Relaxed structures: Fdd2 PtF4(110) on P-6m2 GaSe(0001)

2 cells of PtF4(110) on 6 of GaSe(0001), with [1-10] along [1-100]; the film is strained by +1.9% and −2.2% in the plane and +0.7% along its normal. The learned potential PET-MAD placed the film on the substrate, for up to three pairs of terminations. DFT then relaxed up to 6 Å on each side of the interface, with the rest of the substrate held and the rest of the film rigid, and the same atoms of each slab alone.

The interface (96 F, 48 Ga, 24 Pt and 48 Se atoms), relaxed in r2SCAN+rVV10:
216
Lattice="0 6.5122 0 -11.2794 0 0 0 0 64.8" pbc="T T F"
Se -9.401 1.089 6.595
Se -5.641 1.089 6.595
Se -1.881 1.089 6.595
Se -7.521 4.345 6.595
Se -3.761 4.345 6.595
Se -0.001 4.345 6.595
Ga -7.522 0.003 7.757
Ga -3.762 0.003 7.757
Ga -0.002 0.003 7.757
Ga -9.402 3.259 7.757
Ga -5.642 3.259 7.757
Ga -1.882 3.259 7.757
Ga -7.519 0 10.198
Ga -3.759 0 10.198
Ga 0.001 0 10.198
Ga -9.399 3.256 10.198
Ga -5.639 3.256 10.198
Ga -1.879 3.256 10.198
Se -9.399 1.085 11.359
Se -5.64 1.085 11.359
Se -1.88 1.085 11.359
Se -7.52 4.341 11.359
Se -3.76 4.341 11.359
Se 0 4.341 11.359
Se -7.52 0 14.626
Se -3.76 0 14.626
Se 0 0 14.626
Se -9.399 3.256 14.626
Se -5.64 3.256 14.626
Se -1.88 3.256 14.626
Ga -7.52 2.171 15.783
Ga -3.76 2.171 15.783
Ga 0 2.171 15.783
Ga -9.399 5.427 15.783
Ga -5.64 5.427 15.783
Ga -1.88 5.427 15.783
Ga -7.52 2.171 18.214
Ga -3.76 2.171 18.214
Ga 0 2.171 18.214
Ga -9.399 5.427 18.214
Ga -5.64 5.427 18.214
Ga -1.88 5.427 18.214
Se -7.52 0 19.372
Se -3.76 0 19.372
Se 0 0 19.372
Se -9.399 3.256 19.372
Se -5.64 3.256 19.372
Se -1.88 3.256 19.372
Se -9.399 1.085 22.639
Se -5.64 1.085 22.639
Se -1.88 1.085 22.639
Se -7.52 4.341 22.639
Se -3.76 4.341 22.639
Se 0 4.341 22.639
Ga -7.52 0 23.797
Ga -3.76 0 23.797
Ga 0 0 23.797
Ga -9.399 3.256 23.797
Ga -5.64 3.256 23.797
Ga -1.88 3.256 23.797
Ga -7.52 0 26.229
Ga -3.76 0 26.229
Ga 0 0 26.229
Ga -9.399 3.256 26.229
Ga -5.64 3.256 26.229
Ga -1.88 3.256 26.229
Se -9.399 1.085 27.387
Se -5.64 1.085 27.387
Se -1.88 1.085 27.387
Se -7.52 4.341 27.387
Se -3.76 4.341 27.387
Se 0 4.341 27.387
Se -7.52 0 30.654
Se -3.76 0 30.654
Se 0 0 30.654
Se -9.399 3.256 30.654
Se -5.64 3.256 30.654
Se -1.88 3.256 30.654
Ga -11.277 2.173 31.807
Ga -7.519 2.18 31.811
Ga -3.761 2.166 31.812
Ga -9.398 5.424 31.804
Ga -5.636 5.43 31.826
Ga -1.88 5.429 31.823
Ga -11.26 2.184 34.238
Ga -7.508 2.213 34.246
Ga -9.378 5.44 34.234
Ga -3.761 2.165 34.251
Ga -5.617 5.447 34.274
Ga -1.875 5.427 34.271
Se -11.248 0.011 35.343
Se -7.519 0.047 35.333
Se -3.735 0.008 35.403
Se -1.874 3.242 35.351
Se -9.396 3.279 35.386
Se -5.62 3.275 35.379
F -7.336 4.747 37.425
F -5.555 0.971 37.498
F -1.481 5.186 37.505
F -1.103 1.488 37.821
F -8.658 3.168 39.005
F -5.884 3.231 39.022
F -2.877 3.511 39.044
F -0.063 3.536 39.15
Pt -5.987 1.287 39.32
Pt -7.374 4.541 39.316
Pt -0.125 1.595 39.423
Pt -1.597 4.848 39.371
F -8.644 5.946 39.441
F -2.893 6.203 39.519
F -5.894 5.85 39.598
F -0.082 6.165 39.654
F -1.365 1.802 40.808
F -7.02 1.63 40.858
F -9.998 1.689 40.855
F -4.371 1.66 40.868
F -7.262 4.348 41.312
F -1.57 4.482 41.338
F -9.908 4.395 41.417
F -4.243 4.463 41.393
F -8.579 0.023 42.478
F -5.704 -0.001 42.541
F -0.089 0.028 42.494
F -2.921 0.064 42.501
Pt -10.074 1.357 42.788
Pt -4.445 1.37 42.762
Pt -8.625 4.601 42.777
Pt -2.984 4.642 42.774
F -5.73 2.714 43.024
F -2.937 2.699 43.014
F -8.558 2.666 43.063
F -0.064 2.716 43.054
F -9.827 4.839 44.205
F -7.172 4.833 44.175
F -4.188 4.839 44.205
F -1.533 4.833 44.175
F -9.998 1.043 44.71
F -7.028 1.027 44.7
F -4.358 1.043 44.71
F -1.388 1.027 44.7
F -8.476 3.089 45.835
F -2.836 3.089 45.835
F -5.747 3.184 45.856
F -0.107 3.184 45.856
Pt -5.808 1.245 46.119
Pt -0.168 1.245 46.119
Pt -7.258 4.502 46.116
Pt -1.618 4.502 46.116
F -5.753 5.82 46.384
F -0.114 5.82 46.384
F -8.494 5.896 46.395
F -2.854 5.896 46.395
F -9.992 1.453 47.527
F -4.353 1.453 47.527
F -7.007 1.459 47.556
F -1.368 1.459 47.556
F -9.848 4.159 48.052
F -7.178 4.175 48.062
F -4.208 4.159 48.052
F -1.538 4.175 48.062
F -5.656 6.221 49.186
F -0.016 6.221 49.186
F -8.567 6.316 49.208
F -2.927 6.316 49.208
Pt -10.078 1.121 49.468
Pt -4.438 1.121 49.468
Pt -8.628 4.377 49.471
Pt -2.988 4.377 49.471
F -8.573 2.439 49.736
F -2.934 2.439 49.736
F -5.674 2.516 49.747
F -0.034 2.516 49.747
F -9.827 4.59 50.908
F -7.172 4.585 50.879
F -4.188 4.59 50.908
F -1.533 4.585 50.879
F -9.998 0.794 51.413
F -7.028 0.778 51.404
F -4.358 0.794 51.413
F -1.388 0.778 51.404
F -8.565 2.899 52.544
F -2.925 2.899 52.544
F -5.761 2.918 52.597
F -0.121 2.918 52.597
Pt -5.808 0.977 52.83
Pt -0.169 0.977 52.83
Pt -7.285 4.247 52.817
Pt -1.645 4.247 52.817
F -8.565 5.596 53.059
F -5.758 5.553 53.092
F -2.925 5.596 53.059
F -0.118 5.553 53.092
F -7.098 1.145 54.179
F -1.458 1.145 54.179
F -10.045 1.141 54.27
F -4.405 1.141 54.27
F -7.272 3.943 54.742
F -1.633 3.943 54.742
F -9.747 3.882 54.779
F -4.107 3.882 54.779
F -8.6 6.045 56.08
F -5.766 6.012 56.089
F -2.961 6.045 56.08
F -0.126 6.012 56.089
Pt -10.117 0.856 56.282
Pt -4.478 0.856 56.282
Pt -8.642 4.104 56.298
Pt -3.002 4.104 56.298
F -8.594 2.165 56.526
F -5.769 2.204 56.478
F -2.955 2.165 56.526
F -0.13 2.204 56.478
F -10.081 0.608 58.138
F -4.441 0.608 58.138
F -9.12 4.276 58.067
F -3.48 4.276 58.067

The strained slab of Fdd2 PtF4(110) alone (96 F and 24 Pt atoms), relaxed in r2SCAN+rVV10:
120
Lattice="0 6.5122 0 -11.2794 0 0 0 0 34.56" pbc="T T F"
F -7.032 5.065 6.998
F -1.391 5.065 6.997
F -6.615 1.398 7.306
F -0.978 1.397 7.302
F -8.404 3.441 8.617
F -2.762 3.441 8.616
F -11.242 3.493 8.623
F -5.605 3.493 8.625
Pt -5.681 1.558 8.892
Pt -0.04 1.558 8.889
Pt -7.13 4.804 8.855
Pt -1.488 4.805 8.854
F -8.4 6.184 9.038
F -2.758 6.185 9.037
F -11.258 6.13 9.111
F -5.621 6.129 9.113
F -9.899 1.737 10.327
F -4.255 1.738 10.327
F -6.84 1.795 10.327
F -1.196 1.795 10.325
F -9.786 4.501 10.899
F -7.094 4.493 10.857
F -4.146 4.501 10.898
F -1.455 4.494 10.856
F -11.261 0.093 12
F -8.465 0.123 11.989
F -5.621 0.092 12.002
F -2.827 0.122 11.99
Pt -9.978 1.437 12.268
Pt -4.339 1.437 12.268
Pt -8.512 4.698 12.266
Pt -2.872 4.697 12.266
F -11.257 2.786 12.531
F -8.463 2.758 12.518
F -5.62 2.785 12.532
F -2.823 2.757 12.519
F -9.723 4.912 13.692
F -7.068 4.907 13.663
F -4.083 4.912 13.692
F -1.428 4.907 13.663
F -9.893 1.116 14.197
F -6.923 1.1 14.187
F -4.254 1.116 14.197
F -1.284 1.1 14.187
F -8.371 3.162 15.322
F -2.731 3.162 15.322
F -5.643 3.257 15.343
F -0.003 3.257 15.343
Pt -5.703 1.318 15.606
Pt -0.064 1.318 15.606
Pt -7.153 4.575 15.603
Pt -1.513 4.575 15.603
F -5.649 5.893 15.872
F -0.009 5.893 15.872
F -8.389 5.969 15.883
F -2.749 5.969 15.883
F -9.888 1.526 17.015
F -6.903 1.532 17.044
F -4.248 1.526 17.015
F -1.263 1.532 17.044
F -9.743 4.232 17.539
F -7.074 4.248 17.549
F -4.104 4.232 17.539
F -1.434 4.248 17.549
F -11.191 6.294 18.674
F -5.551 6.294 18.674
F -8.462 6.389 18.695
F -2.823 6.389 18.695
Pt -9.973 1.195 18.955
Pt -4.333 1.195 18.955
Pt -8.523 4.45 18.958
Pt -2.883 4.45 18.958
F -8.469 2.512 19.223
F -2.829 2.512 19.223
F -11.209 2.589 19.235
F -5.569 2.589 19.235
F -9.723 4.663 20.395
F -7.068 4.658 20.366
F -4.083 4.663 20.395
F -1.428 4.658 20.366
F -9.893 0.867 20.901
F -6.923 0.851 20.891
F -4.254 0.867 20.901
F -1.284 0.851 20.891
F -8.46 2.972 22.031
F -2.821 2.972 22.031
F -5.656 2.991 22.084
F -0.017 2.991 22.084
Pt -5.704 1.05 22.317
Pt -0.064 1.05 22.317
Pt -7.18 4.32 22.304
Pt -1.541 4.32 22.304
F -8.46 5.67 22.546
F -2.821 5.67 22.546
F -5.653 5.627 22.579
F -0.013 5.627 22.579
F -6.994 1.218 23.666
F -1.354 1.218 23.666
F -9.941 1.215 23.758
F -4.301 1.215 23.758
F -7.168 4.016 24.23
F -1.528 4.016 24.23
F -9.642 3.955 24.266
F -4.002 3.955 24.266
F -8.496 6.118 25.567
F -5.661 6.085 25.576
F -2.856 6.118 25.567
F -0.021 6.085 25.576
Pt -10.013 0.929 25.77
Pt -4.373 0.929 25.77
Pt -8.537 4.177 25.785
Pt -2.898 4.177 25.785
F -8.49 2.238 26.013
F -2.85 2.238 26.013
F -5.665 2.277 25.965
F -0.025 2.277 25.965
F -9.976 0.681 27.625
F -4.337 0.681 27.625
F -9.015 4.349 27.554
F -3.376 4.349 27.554
